Relaxed surfaces of CsCdBr3 (Pnma)

Miller indices refer to the conventional cell with roughly a = 9.8 Å, b = 4.2 Å, c = 16.1 Å. A slab's termination, or an adsorbate's site, needn't be the most stable one. Unless it was free, the lattice is the bulk crystal's, which may come from another functional.

A (210) slab (48 Br, 16 Cd and 16 Cs atoms), relaxed in r2SCAN+rVV10:
80
Lattice="12.8419 0 0 0 16.237 0 0 0 28.4295" pbc="T T F"
Cs 10.961 10.963 8.141
Cs 4.54 13.393 8.141
Br 1.627 11.332 8.337
Br 8.048 13.024 8.337
Br 4.95 9.588 8.77
Br 11.371 14.767 8.77
Br 8.584 8.298 9.045
Br 2.163 16.058 9.045
Cd 2.399 9.163 9.64
Cd 8.819 15.192 9.64
Br 12.641 8.201 9.786
Br 6.22 16.155 9.786
Cd 12.598 0.637 9.903
Cd 6.177 7.482 9.903
Br 0.433 3.154 10.07
Br 6.854 4.964 10.07
Br 9.663 1.515 10.172
Br 3.242 6.603 10.172
Cs 4.058 2.764 10.352
Cs 10.479 5.355 10.352
Cs 7.993 10.946 11.356
Cs 1.572 13.41 11.356
Br 11.496 11.483 11.681
Br 5.075 12.873 11.681
Br 2.273 9.833 12.273
Br 8.694 14.523 12.273
Cd 12.331 9.052 12.412
Cd 5.91 15.303 12.412
Br 5.818 8.244 12.475
Br 12.239 16.112 12.475
Br 3.348 0.009 12.875
Cd 9.665 0.921 12.926
Cd 3.244 7.198 12.926
Br 9.769 8.11 12.875
Br 6.916 1.585 13.228
Br 0.495 6.533 13.228
Br 10.575 3.351 13.509
Br 4.154 4.767 13.509
Cs 1.221 2.861 13.666
Cs 7.642 5.258 13.666
Cs 5.2 10.979 14.763
Cs 11.62 13.376 14.763
Br 8.688 11.47 14.921
Br 2.267 12.886 14.921
Br 12.347 9.704 15.201
Br 5.926 14.652 15.201
Cd 9.598 9.039 15.504
Cd 3.177 15.316 15.504
Br 3.073 8.127 15.555
Br 9.494 16.228 15.555
Br 0.603 0.125 15.954
Cd 6.932 0.934 16.017
Cd 0.511 7.185 16.017
Br 7.024 7.993 15.954
Br 4.147 1.714 16.157
Br 10.568 6.404 16.157
Br 7.767 3.364 16.749
Br 1.346 4.754 16.749
Cs 11.27 2.827 17.074
Cs 4.849 5.291 17.074
Cs 2.362 10.882 18.078
Cs 8.783 13.474 18.078
Br 9.6 9.634 18.258
Br 3.179 14.722 18.258
Br 5.988 11.273 18.36
Br 12.409 13.083 18.36
Cd 6.664 8.755 18.526
Cd 0.244 15.6 18.526
Br 6.621 0.082 18.643
Br 0.201 8.036 18.643
Cd 4.022 1.045 18.79
Cd 10.443 7.074 18.79
Br 10.679 0.179 19.384
Br 4.258 7.939 19.384
Br 1.471 1.47 19.659
Br 7.892 6.649 19.659
Br 4.794 3.213 20.093
Br 11.215 4.905 20.093
Cs 8.302 2.844 20.289
Cs 1.881 5.274 20.289

A (211) slab (48 Br, 16 Cd and 16 Cs atoms), relaxed in r2SCAN+rVV10 with the first 36 atoms held:
80
Lattice="12.8419 0 0 2.7766 16.5457 0 0 0 29.5018" pbc="T T F"
Br 4.124 1.154 12.535
Cs 5.202 10.633 12.495
Br 3.06 7.738 12.879
Br 12.362 9.355 12.902
Br 8.737 11.086 12.872
Cs 11.623 13.139 12.986
Cd 9.599 8.585 13.149
Br 7.749 2.746 13.216
Cd 13.308 6.738 13.231
Br 2.316 12.577 13.164
Cs 11.284 2.184 13.394
Br 1.328 4.236 13.508
Br 10.545 5.968 13.478
Br 7.005 7.584 13.501
Br 5.941 14.169 13.845
Cs 4.863 4.69 13.885
Cd 3.178 14.789 14.365
Br 9.481 15.674 14.433
Br 13.426 15.582 15.068
Cd 6.887 16.468 15.137
Cs 2.425 10.021 15.617
Br 1.347 0.542 15.657
Br 13.125 7.127 16
Br 9.585 8.743 16.024
Br 5.96 10.474 15.994
Cs 8.846 12.527 16.108
Br 4.973 2.134 16.337
Cd 6.822 7.973 16.271
Br 12.381 11.965 16.286
Cd 10.531 6.126 16.353
Cs 8.507 1.572 16.516
Br 11.394 3.625 16.629
Br 7.768 5.356 16.6
Br 4.228 6.973 16.623
Cs 2.086 4.078 17.007
Br 3.165 13.557 16.967
Br 11.451 0.399 7.9
Cs 8.174 11.299 9.283
Cd 9.682 1.43 9.424
Br 7.083 1.823 9.43
Br 2.106 9.719 9.374
Br 11.679 11.653 9.575
Cs 14.591 13.769 9.618
Br 5.775 8.511 9.688
Br 5.254 13.327 9.837
Cs 1.316 2.831 10.023
Br 4.097 4.977 10.095
Br 10.74 3.679 10.208
Cd 3.352 7.489 10.205
Cd 12.419 9.181 10.197
Br 9.834 8.25 10.345
Br 13.314 6.565 10.391
Cs 7.658 5.397 10.533
Br 8.643 14.872 10.716
Cd 6.066 15.269 11.403
Br 12.312 16.193 11.449
Br 3.46 16.203 11.881
Cd 6.9 0.546 11.955
Cd 13.231 14.165 17.546
Br 6.605 15.053 17.621
Br 10.596 15.064 18.053
Cd 4 15.988 18.099
Br 14.264 16.384 18.786
Cs 12.472 9.314 18.968
Br 6.817 8.146 19.11
Br 10.297 6.461 19.157
Cd 7.711 5.53 19.304
Cd 3.936 7.222 19.297
Br 9.391 11.032 19.294
Br 3.191 9.734 19.407
Cs 5.973 11.88 19.479
Br 2.035 1.384 19.664
Br 1.514 6.2 19.814
Cs 5.539 0.942 19.883
Br 8.451 3.058 19.927
Br 5.183 4.992 20.128
Br 13.048 12.888 20.072
Cd 10.449 13.281 20.077
Cs 11.956 3.412 20.219
Br 8.679 14.312 21.602

A (114) slab (48 Br, 16 Cd and 16 Cs atoms), relaxed in r2SCAN+rVV10 with the first 30 atoms held:
80
Lattice="10.5559 0 0 -3.8 22.4334 0 0 0 28.5655" pbc="T T F"
Br 7.105 10.09 12.083
Br 0.983 7.656 12.435
Cd 4.077 15.63 12.356
Cd 5.133 1.778 12.517
Br 1.766 14.075 12.662
Br -2.188 13.699 13.102
Cd 8.801 3.563 13.248
Br -1.405 20.119 13.329
Cd 6.056 12.144 13.409
Br 3.029 17.684 13.682
Br 3.539 10.8 13.792
Cs -0.427 16.761 13.9
Br 2.161 21.86 13.957
Br 2.822 1.546 14.085
Cs 2.75 5.159 14.303
Cs 5.695 19.944 14.262
Br 9.423 1.124 14.481
Br 6.284 3.244 14.609
Cs 8.872 8.343 14.665
Br 4.906 14.304 14.774
Br 5.416 7.42 14.884
Br -0.706 4.985 15.236
Cd 2.388 12.96 15.157
Cd -0.356 21.541 15.318
Br 0.077 11.404 15.463
Br 6.679 11.029 15.903
Cd 7.112 0.893 16.049
Br 7.462 17.448 16.13
Cd 4.367 9.474 16.21
Br 1.34 15.014 16.483
Br 6.897 16.239 8.347
Br 5.702 6.668 8.499
Cs 6.139 10.475 8.636
Br 9.244 5.354 8.706
Cs 1.683 13.806 8.972
Br -1.727 12.739 9.13
Br 2.787 10.541 9.526
Br 3.304 16.74 9.914
Cd 5.723 17.874 9.921
Cd 6.748 4.824 9.987
Br 4.319 0.439 10.419
Br -0.495 16.403 10.422
Br 5.169 20.32 10.392
Cd 7.92 14.807 10.561
Br 7.647 2.391 11.036
Cd -0.339 6.015 10.965
Br 5.306 13.535 10.979
Cs 1.452 19.569 11.024
Cs 0.894 0.297 11.237
Br 4.413 4.223 11.292
Cs 4.333 7.985 11.469
Br 0.617 3.709 11.833
Cs 0.09 11.076 11.797
Br 7.774 6.076 12.212
Br 6.607 16.921 12.278
Br 1.838 8.183 16.287
Br 0.671 19.028 16.354
Br -2.728 21.395 16.732
Cs -2.201 14.028 16.769
Cs 4.112 17.119 17.096
Cs 0.795 2.373 17.329
Br 4.032 20.881 17.274
Br 4.598 0.28 17.529
Cs 6.993 5.535 17.541
Br 3.139 11.568 17.586
Cd -1.772 19.089 17.6
Cd 0.525 10.297 18.005
Br 7.926 2.231 18.147
Br 8.939 8.7 18.144
Br 3.275 4.784 18.173
Cd 2.722 7.23 18.645
Cd 1.697 20.28 18.579
Br 5.141 8.364 18.651
Br 5.658 14.563 19.04
Br -0.384 12.365 19.436
Cs 6.762 11.298 19.594
Cs 2.305 14.628 19.93
Br -0.799 19.75 19.859
Br 2.743 18.436 20.066
Br 1.548 8.865 20.219

A (114) slab (72 Br, 24 Cd and 24 Cs atoms), relaxed in r2SCAN+rVV10 with the first 30 atoms held:
120
Lattice="10.5559 0 0 -3.8 22.4334 0 0 0 34.1675" pbc="T T F"
Br 5.416 7.42 14.884
Br -0.706 4.985 15.236
Cd 2.388 12.96 15.157
Cd -0.356 21.541 15.318
Br 0.077 11.404 15.463
Br 6.679 11.029 15.903
Cd 7.112 0.893 16.049
Br 7.462 17.448 16.13
Cd 4.367 9.474 16.21
Br 1.34 15.014 16.483
Br 1.85 8.13 16.593
Cs -2.116 14.09 16.701
Br 0.472 19.189 16.758
Br -2.667 21.309 16.886
Cs 1.061 2.489 17.104
Cs 4.006 17.274 17.063
Br 3.934 20.887 17.282
Br 4.595 0.574 17.41
Cs 7.183 5.673 17.466
Br 3.217 11.633 17.575
Br 3.727 4.749 17.685
Br 8.161 2.315 18.037
Cd 0.7 10.289 17.958
Cd -2.045 18.87 18.119
Br 8.944 8.734 18.264
Br 4.99 8.359 18.704
Cd 1.623 20.656 18.85
Br 5.773 14.778 18.931
Cd 2.678 6.803 19.011
Br -0.349 12.343 19.284
Br 6.867 16.159 8.371
Br 5.689 6.709 8.544
Cs 6.156 10.465 8.583
Br 9.087 5.036 8.66
Cs 1.671 13.82 8.92
Br -1.721 12.725 9.115
Br 2.824 10.585 9.5
Cd 6.645 4.782 10.012
Br 3.296 16.664 10.037
Cd 5.708 17.779 9.974
Br 4.262 0.418 10.327
Br -0.503 16.376 10.438
Br 5.199 20.254 10.35
Cd 7.923 14.768 10.586
Cd -0.498 5.817 10.89
Br 5.318 13.496 11.041
Cs 1.496 19.583 10.99
Br 7.545 2.33 11.121
Cs 0.868 0.289 11.162
Br 4.299 4.208 11.256
Cs 4.296 8.008 11.482
Cs 0.12 11.067 11.738
Br 0.516 3.637 11.934
Br 7.159 10.059 12.008
Br 0.85 7.634 12.088
Br 7.701 6.013 12.243
Br 6.606 16.845 12.329
Cd 5.043 1.774 12.432
Cd 4.063 15.555 12.519
Br 1.776 14.052 12.686
Br -2.119 13.614 13.111
Br -1.332 20.168 13.234
Cd 8.673 3.458 13.399
Cd 6.113 12.118 13.37
Br 3.042 17.74 13.703
Br 3.56 10.795 13.805
Cs -0.401 16.782 13.908
Br 2.161 21.882 13.936
Br 2.797 1.526 14.065
Cs 5.749 19.966 14.145
Cs 2.744 5.21 14.32
Br 9.419 1.057 14.459
Br 6.19 3.206 14.652
Cs 8.909 8.4 14.687
Br 4.922 14.25 14.859
Br 0.145 5.513 19.309
Cs 6.713 11.363 19.48
Br -1.123 16.558 19.516
Br 6.204 18.706 19.708
Cs 2.323 14.553 19.847
Cs 6.073 22.23 20.023
Br 2.269 18.237 20.103
Br -0.894 20.315 20.232
Cs 5.468 2.981 20.26
Br 1.507 8.968 20.362
Br 2.025 2.023 20.465
Cd -1.046 7.645 20.797
Cd 6.95 16.305 20.769
Br 2.599 22.028 20.934
Br 7.185 6.149 21.057
Br 3.291 5.711 21.481
Cd 1.004 4.208 21.648
Cd 0.024 17.989 21.736
Br 9.017 2.919 21.838
Br 7.922 13.75 21.924
Br 4.217 12.129 22.08
Br 8.464 9.704 22.159
Br 4.551 16.126 22.233
Cs 4.947 8.697 22.43
Cs 0.771 11.755 22.685
Br 0.768 15.555 22.911
Br -2.478 17.433 23.047
Cs 4.199 19.474 23.006
Br -0.251 6.267 23.126
Cs 3.571 0.18 23.178
Cd 5.565 13.946 23.277
Cd 7.699 4.995 23.582
Br 5.57 3.388 23.729
Br 0.805 19.345 23.84
Br 6.624 21.943 23.818
Br 1.771 3.099 24.13
Cd 9.915 1.984 24.193
Cd -1.579 14.981 24.155
Br 2.243 9.178 24.667
Br 6.788 7.038 25.053
Cs 3.396 5.943 25.248
Br 6.536 14.727 25.508
Cs -1.089 9.298 25.584
Br -0.622 13.054 25.624
Br 8.756 3.604 25.796

A (112) slab (36 Br, 12 Cd and 12 Cs atoms), relaxed in r2SCAN+rVV10 with the first 22 atoms held:
60
Lattice="10.5559 0 0 3.3779 17.9874 0 0 0 26.7015" pbc="T T F"
Br 3.217 11.644 11.525
Br 1.85 8.009 11.683
Br 5.773 15.054 11.835
Br 9.423 0.694 11.858
Br 9.339 16.904 11.889
Cd 11.255 10.486 12.308
Cs 12.873 15.179 12.775
Br 10.207 12.851 12.928
Br 8.944 9.104 13.083
Cs 7.183 5.946 13.278
Cd 6.822 17.025 13.281
Cd 7.112 0.962 13.42
Cs 6.751 12.041 13.423
Br 4.99 8.884 13.618
Br 3.727 5.137 13.774
Cs 1.061 2.808 13.926
Cd 2.678 7.501 14.394
Br 4.595 1.083 14.813
Br 4.511 17.293 14.844
Br 8.161 2.933 14.867
Br 12.084 9.979 15.018
Br 10.717 6.343 15.177
Br 3.458 9.68 8.207
Br 7.603 17.074 8.182
Br 7.337 1.345 8.334
Br 0.538 2.535 8.311
Br 12.383 14.294 8.755
Cd 2.274 11.793 9.017
Cs 4.173 17.078 8.998
Cs 8.811 7.8 9.615
Br 10.422 10.838 9.626
Cs 8.61 13.932 9.724
Cd 5.257 0.692 9.946
Cd 9.024 2.564 9.938
Br 5.489 6.808 10.157
Br 6.672 10.691 10.158
Cs 2.805 4.577 10.27
Cd 4.545 9.199 10.824
Br 9.792 4.723 11.228
Br 2.819 0.992 11.367
Br 6.151 2.786 11.503
Br 7.783 15.202 15.198
Br 11.115 16.995 15.334
Br 4.142 13.265 15.474
Cd 9.389 8.788 15.878
Cs 11.129 13.411 16.431
Br 7.262 7.296 16.544
Br 8.445 11.179 16.545
Cd 4.91 15.423 16.764
Cd 8.676 17.296 16.755
Cs 5.324 4.056 16.977
Br 3.512 7.149 17.075
Cs 5.123 10.188 17.086
Cs 9.76 0.909 17.703
Cd 11.66 6.195 17.684
Br 1.551 3.693 17.947
Br 13.396 15.452 18.39
Br 6.597 16.642 18.368
Br 6.331 0.913 18.519
Br 10.476 8.307 18.495

A (101) slab (24 Br, 8 Cd and 8 Cs atoms), relaxed in r2SCAN+rVV10:
40
Lattice="4.2224 0 0 0 18.9008 0 0 0 32.6821" pbc="T T F"
Br 3.167 17.973 8.195
Cs 1.056 1.732 9.003
Br 1.056 5.427 9.351
Br 1.056 14.758 9.408
Cs 3.167 12.036 10.248
Cd 3.167 16.423 10.285
Cd 3.167 5.484 11.125
Br 3.167 8.326 11.091
Br 3.167 2.834 11.593
Br 1.056 17.93 11.592
Br 3.167 14.907 12.7
Br 1.056 11.228 12.869
Cd 1.056 8.54 13.033
Br 1.056 5.79 13.132
Cd 1.056 16.452 13.924
Cs 1.056 2.043 14.327
Br 3.167 8.602 14.877
Br 3.167 18.045 14.861
Cs 3.167 12.218 15.598
Br 1.056 14.984 16.146
Br 3.167 3.917 16.536
Cs 1.056 6.682 17.084
Br 1.056 0.856 17.821
Br 1.056 10.299 17.805
Cs 3.167 16.857 18.355
Cd 3.167 2.449 18.758
Br 3.167 13.111 19.55
Cd 3.167 10.36 19.649
Br 3.167 7.673 19.813
Br 1.056 3.994 19.982
Br 3.167 0.971 21.09
Br 1.056 16.066 21.089
Br 1.056 10.575 21.591
Cd 1.056 13.417 21.557
Cd 1.056 2.478 22.397
Cs 1.056 6.864 22.434
Br 3.167 4.143 23.274
Br 3.167 13.474 23.331
Cs 3.167 17.168 23.679
Br 1.056 0.928 24.487

A (013) slab (48 Br, 16 Cd and 16 Cs atoms), relaxed in r2SCAN+rVV10:
80
Lattice="9.6746 0 0 0 20.5937 0 0 0 29.3846" pbc="T T F"
Br 2.254 0.489 8.208
Br 2.583 10.785 8.208
Br 4.949 6.888 8.274
Br 9.563 17.185 8.274
Cs 1.234 7.647 8.559
Cs 3.603 17.944 8.559
Br 1.944 4.287 9.026
Br 2.893 14.584 9.026
Cs 5.602 10.172 10.021
Cs 8.91 20.469 10.021
Cd 2.938 2.165 10.08
Cd 6.165 5.555 10.07
Cd 1.899 12.462 10.08
Cd 8.346 15.852 10.07
Br 7.704 3.396 10.347
Br 6.808 13.693 10.347
Br 7.847 7.437 10.887
Br 6.665 17.734 10.887
Br 5.005 0.759 11.178
Br 9.507 11.056 11.178
Br 2.709 8.366 11.749
Br 2.129 18.663 11.749
Br 4.435 4.55 11.861
Br 0.402 14.847 11.861
Cs 0.753 5.381 12.23
Cs 4.084 15.677 12.23
Br 1.501 1.789 12.323
Br 3.336 12.086 12.323
Cd 6.335 2.707 12.746
Cd 8.177 13.003 12.746
Cd 1.561 10.145 13.363
Cd 3.277 20.442 13.363
Br 7.929 0.673 13.741
Cs 5.561 7.523 13.736
Br 6.583 10.97 13.741
Cs 8.951 17.82 13.736
Br 7.573 4.56 14.2
Br 6.939 14.857 14.2
Br 9.361 8.398 14.528
Br 5.151 18.694 14.528
Br 4.524 1.899 14.856
Br 0.314 12.196 14.856
Br 2.736 5.736 15.185
Br 2.101 16.033 15.185
Cs 0.724 2.774 15.648
Br 3.092 9.624 15.644
Cs 4.114 13.071 15.648
Br 1.746 19.921 15.644
Cd 6.398 0.151 16.021
Cd 8.114 10.448 16.021
Cd 1.498 7.59 16.638
Cd 3.34 17.887 16.638
Br 6.338 8.508 17.062
Br 8.174 18.805 17.062
Cs 5.591 4.916 17.154
Cs 8.921 15.213 17.154
Br 9.272 5.747 17.524
Br 5.24 16.044 17.524
Br 7.546 1.931 17.635
Br 6.966 12.228 17.635
Br 0.168 9.538 18.207
Br 4.67 19.834 18.207
Br 3.009 2.86 18.497
Br 1.828 13.156 18.497
Br 2.867 6.901 19.038
Br 1.97 17.198 19.038
Cd 1.328 4.742 19.315
Cd 7.776 8.132 19.304
Cd 3.509 15.039 19.315
Cd 6.736 18.429 19.304
Cs 0.764 0.125 19.364
Cs 4.073 10.421 19.364
Br 6.781 6.01 20.359
Br 7.731 16.307 20.359
Cs 6.072 2.65 20.825
Cs 8.44 12.947 20.825
Br 0.111 3.409 21.11
Br 4.726 13.705 21.11
Br 7.091 9.808 21.177
Br 7.421 20.105 21.177

A (213) slab (48 Br, 16 Cd and 16 Cs atoms), relaxed in r2SCAN+rVV10 with the first 34 atoms held:
80
Lattice="12.8419 0 0 -4.5119 18.8338 0 0 0 28.4541" pbc="T T F"
Br 6.901 1.883 12.037
Br 1.429 16.951 12.103
Br -0.284 9.241 12.338
Cd 2.31 10.302 12.337
Br 5.074 11.11 12.36
Cs -2.086 12.451 12.399
Cd -1.334 17.364 12.798
Br 1.448 12.753 12.905
Cs 1.219 2.57 13.189
Br 10.526 3.159 13.207
Br 4.969 18.177 13.157
Br 7.869 14.063 13.675
Cs 4.334 14.652 13.693
Br -3.928 17.879 13.725
Br 4.105 4.469 13.977
Cd 2.375 18.692 14.084
Cs 7.64 4.771 14.483
Br 0.48 6.112 14.522
Cd 3.243 6.92 14.545
Br 5.837 7.981 14.544
Br 4.124 0.271 14.779
Br -1.347 15.339 14.845
Br 9.782 7.629 15.08
Cd -0.466 8.69 15.08
Br 2.297 9.498 15.102
Cs 7.979 10.839 15.141
Cd 8.731 15.752 15.541
Br -1.328 11.142 15.648
Cs 11.284 0.958 15.931
Br 7.749 1.547 15.949
Br 2.193 16.565 15.899
Br 5.092 12.451 16.417
Cs 1.558 13.041 16.436
Br 6.137 16.267 16.468
Br 0.709 17.664 8.037
Br 9.682 7.919 8.303
Cs -2.712 18.351 8.266
Cs 0.384 8.202 8.896
Br 6.027 9.312 9.092
Br -1.492 11.402 9.056
Br 8.625 0.327 9.238
Cd 8.949 10.188 9.306
Br 7.724 12.611 9.307
Cs 0.866 14.155 9.468
Br 2.533 10.921 9.572
Cd 5.156 11.809 9.767
Br 4.355 14.34 9.93
Cd 6.114 0.018 10.173
Br 0.762 4.948 10.324
Br 12.231 0.872 10.406
Cs 4.155 4.368 10.417
Br -2.108 15.792 10.8
Cs 7.172 16.193 10.882
Br 3.49 0.779 11.018
Br 7.039 6.071 11.2
Cd 9.802 1.36 11.399
Cs 10.587 6.354 11.565
Br 3.29 7.751 11.78
Cd 6.063 8.464 11.776
Br 8.642 9.562 11.93
Cd -0.375 17.15 16.838
Br 1.209 2.905 16.937
Cd 0.392 5.421 17.142
Cs 4.732 3.19 17.334
Br 3.027 6.356 17.296
Br 8.745 13.543 17.344
Br -3.178 17.558 17.438
Br 10.696 4.619 17.695
Cd 9.514 7.073 17.702
Br -0.434 7.918 17.824
Br 7.096 5.877 17.878
Cs 5.253 8.991 18.008
Cd 6.097 14.199 18.204
Br 8.744 9.405 18.56
Br -0.54 15.045 18.801
Br 0.294 18.789 18.764
Cs 3.664 17.871 18.862
Cd -3.072 15.367 19.034
Br 3.85 14.407 19.482
Br 7.578 15.372 20.354

A (001) slab (12 Br, 4 Cd and 4 Cs atoms), relaxed in r2SCAN+rVV10:
20
Lattice="4.2224 0 0 0 9.6746 0 0 0 31.0981" pbc="T T F"
Br 3.167 2.114 8.16
Cs 1.056 9.073 8.849
Br 1.056 5.145 9.882
Cd 3.167 3.281 10.509
Br 1.056 1.721 11.54
Br 3.167 7.987 11.484
Cd 1.056 6.324 12.387
Br 3.167 4.529 13.075
Cs 3.167 0.694 14.288
Br 1.056 7.509 14.767
Br 1.056 2.672 16.331
Cs 3.167 5.531 16.81
Br 3.167 9.366 18.023
Cd 1.056 1.486 18.711
Br 3.167 3.15 19.614
Br 1.056 6.558 19.558
Cd 3.167 8.118 20.59
Br 1.056 0.308 21.216
Cs 1.056 4.235 22.249
Br 3.167 6.951 22.938

A (011) slab (36 Br, 12 Cd and 12 Cs atoms), relaxed in r2SCAN+rVV10 with the first 24 atoms held:
60
Lattice="9.6746 0 0 0 16.7771 0 0 0 28.2572" pbc="T T F"
Br 7.522 3.991 11.894
Br 6.99 12.379 11.894
Br 2.685 5.461 12.276
Br 2.153 13.849 12.276
Cd 1.54 7.785 12.881
Cd 3.297 16.173 12.881
Br 7.978 0.25 13.103
Br 6.534 8.639 13.103
Br 4.553 1.821 13.511
Br 0.285 10.209 13.511
Cs 0.696 2.958 13.807
Cs 4.141 11.347 13.807
Cs 5.534 5.43 14.45
Cs 8.978 13.819 14.45
Br 9.39 6.568 14.746
Br 5.122 14.956 14.746
Br 3.141 8.138 15.154
Br 1.697 16.527 15.154
Cd 6.378 0.604 15.376
Cd 8.134 8.992 15.376
Br 7.522 2.928 15.981
Br 6.99 11.316 15.981
Br 2.685 4.398 16.363
Br 2.153 12.786 16.363
Br 2.356 6.947 7.755
Br 2.481 15.335 7.755
Br 7.981 1.263 9.064
Br 6.53 9.651 9.064
Cd 3.42 0.324 9.295
Cd 1.418 8.712 9.295
Br 4.406 2.715 9.416
Br 0.432 11.104 9.416
Cs 0.724 4.012 9.507
Cs 4.113 12.401 9.507
Cs 5.423 6.416 10.007
Cs 9.089 14.804 10.007
Br 9.276 7.433 10.816
Br 5.236 15.822 10.816
Br 1.552 0.731 11.172
Cd 6.501 1.64 11.23
Br 3.285 9.119 11.172
Cd 8.01 10.029 11.23
Cd 1.664 6.748 17.027
Cd 3.173 15.137 17.027
Br 6.39 7.658 17.085
Br 8.122 16.046 17.085
Br 4.439 0.955 17.441
Br 0.399 9.344 17.441
Cs 0.586 1.973 18.25
Cs 4.251 10.361 18.25
Cs 5.561 4.376 18.75
Cs 8.951 12.765 18.75
Br 9.243 5.673 18.842
Br 5.269 14.062 18.842
Cd 8.257 8.065 18.962
Cd 6.255 16.453 18.962
Br 3.144 7.126 19.194
Br 1.693 15.515 19.194
Br 7.194 1.442 20.502
Br 7.318 9.83 20.502

A (013) slab (48 Br, 16 Cd and 16 Cs atoms), relaxed in r2SCAN+rVV10 with the first 32 atoms held:
80
Lattice="9.6746 0 0 0 20.5937 0 0 0 30.0086" pbc="T T F"
Br 1.697 1.96 12.517
Br 3.141 12.257 12.517
Cs 0.696 5.44 12.554
Cs 4.141 15.737 12.554
Cd 6.378 2.656 13.06
Cd 8.134 12.953 13.06
Cd 1.54 10.238 13.619
Cd 3.297 20.535 13.619
Cs 5.534 7.454 14.125
Cs 8.978 17.751 14.125
Br 7.978 0.637 14.162
Br 6.534 10.934 14.162
Br 7.522 4.55 14.537
Br 6.99 14.846 14.537
Br 9.39 8.381 14.848
Br 5.122 18.678 14.848
Br 4.553 1.916 15.16
Br 0.285 12.213 15.16
Br 2.685 5.747 15.471
Br 2.153 16.044 15.471
Br 3.141 9.66 15.846
Br 1.697 19.957 15.846
Cs 0.696 2.843 15.883
Cs 4.141 13.14 15.883
Cd 6.378 0.059 16.389
Cd 8.134 10.356 16.389
Cd 1.54 7.641 16.949
Cd 3.297 17.937 16.949
Cs 5.534 4.857 17.454
Br 6.534 8.336 17.491
Cs 8.978 15.154 17.454
Br 7.978 18.633 17.491
Br 5.095 3.44 8.328
Br 9.417 13.737 8.328
Br 2.123 0.799 8.607
Br 2.714 11.096 8.607
Cs 0.752 8.277 9.065
Cs 4.086 18.574 9.065
Br 1.645 4.845 9.314
Br 3.192 15.142 9.314
Cd 3.04 2.733 10.123
Cd 6.238 4.857 10.107
Cd 1.797 13.03 10.123
Cd 8.274 15.154 10.107
Br 7.299 7.153 10.574
Cs 5.451 10.213 10.618
Br 7.213 17.45 10.574
Cs 9.061 20.51 10.618
Br 8.102 3.195 10.978
Br 6.41 13.492 10.978
Br 5.098 0.706 11.516
Br 9.414 11.003 11.516
Br 4.445 4.498 12.086
Br 2.693 8.369 12.072
Br 0.392 14.794 12.086
Br 2.144 18.666 12.072
Br 7.53 1.927 17.937
Br 9.283 5.799 17.923
Br 6.982 12.224 17.937
Br 5.229 16.096 17.923
Br 0.26 9.591 18.493
Br 4.577 19.888 18.493
Br 3.264 7.102 19.03
Br 1.573 17.398 19.03
Cs 0.614 0.084 19.391
Br 2.462 3.144 19.434
Cs 4.223 10.381 19.391
Br 2.375 13.44 19.434
Cd 1.401 5.44 19.902
Cd 7.877 7.564 19.885
Cd 3.436 15.737 19.902
Cd 6.635 17.861 19.885
Br 6.482 5.452 20.694
Br 8.03 15.749 20.694
Cs 5.589 2.019 20.944
Cs 8.923 12.316 20.944
Br 6.961 9.498 21.402
Br 7.551 19.794 21.402
Br 0.257 6.856 21.681
Br 4.58 17.153 21.681

A (212) slab (48 Br, 16 Cd and 16 Cs atoms), relaxed in r2SCAN+rVV10 with the first 38 atoms held:
80
Lattice="12.8419 0 0 5.5533 17.439 0 0 0 29.6291" pbc="T T F"
Br 10.526 3.299 12.479
Cs 1.219 2.714 12.554
Cd 8.731 16.102 12.803
Br 4.105 4.713 13.033
Br 5.837 8.271 13.041
Br 15.034 16.961 13.029
Cd 3.243 7.223 13.209
Cs 7.979 11.187 13.182
Br 13.322 6.421 13.314
Br 15.139 9.857 13.354
Cs 7.64 5.092 13.486
Cd 12.376 9.055 13.459
Br 9.782 8.008 13.626
Br 11.513 11.566 13.634
Br 6.137 16.757 13.638
Cd 6.887 0.177 13.864
Cs 14.4 13.565 14.114
Br 5.092 12.98 14.188
Br 4.124 0.694 14.486
Br 8.718 14.424 15.143
Br 7.749 2.138 15.441
Cs 11.284 1.553 15.516
Cd 5.955 14.941 15.765
Br 1.328 3.552 15.995
Br 3.06 7.11 16.003
Br 12.258 15.8 15.991
Cs 5.202 10.026 16.144
Cd 13.308 6.063 16.17
Br 10.545 5.261 16.275
Br 12.362 8.697 16.315
Cs 4.863 3.931 16.447
Cd 9.599 7.895 16.421
Br 7.005 6.847 16.588
Br 8.737 10.405 16.596
Br 16.203 15.596 16.6
Cd 9.664 16.455 16.826
Cs 11.623 12.404 17.075
Br 15.158 11.819 17.15
Br 10.788 15.59 8.151
Cs 7.402 16.37 8.215
Br 14.106 17.304 9.063
Br 6.885 6.013 9.856
Br 12.178 0.74 9.998
Br 8.554 9.611 10.006
Br 4.923 10.822 9.956
Cs 10.925 12.413 10.039
Cd 11.61 17.141 10.096
Cs 10.368 6.5 10.385
Br 3.197 7.557 10.385
Cd 6.139 8.441 10.362
Br 14.433 12.649 10.472
Br 12.579 9.221 10.646
Cd 15.223 10.125 10.652
Br 3.483 0.559 10.774
Cd 9.716 1.25 10.999
Br 7.928 14.204 11.093
Cs 17.227 14.71 11.086
Br 6.867 1.869 11.639
Br 11.513 15.462 12.277
Br 6.882 17.095 17.352
Br 5.975 13.249 17.99
Cs 8.457 0.408 18.543
Br 4.914 0.914 18.536
Cd 15.968 13.868 18.63
Br 9.359 14.559 18.855
Cd 10.461 4.993 18.977
Br 13.105 5.896 18.983
Br 11.251 2.469 19.157
Br 9.645 7.561 19.244
Cs 15.316 8.618 19.244
Cd 6.703 6.677 19.267
Cd 6.785 15.416 19.533
Cs 1.917 2.705 19.591
Br 4.288 5.507 19.623
Br 13.505 14.378 19.631
Br 7.919 4.296 19.673
Br 5.956 9.105 19.773
Br 17.131 15.253 20.566
Cs 10.993 16.187 21.414
Br 7.607 16.967 21.478
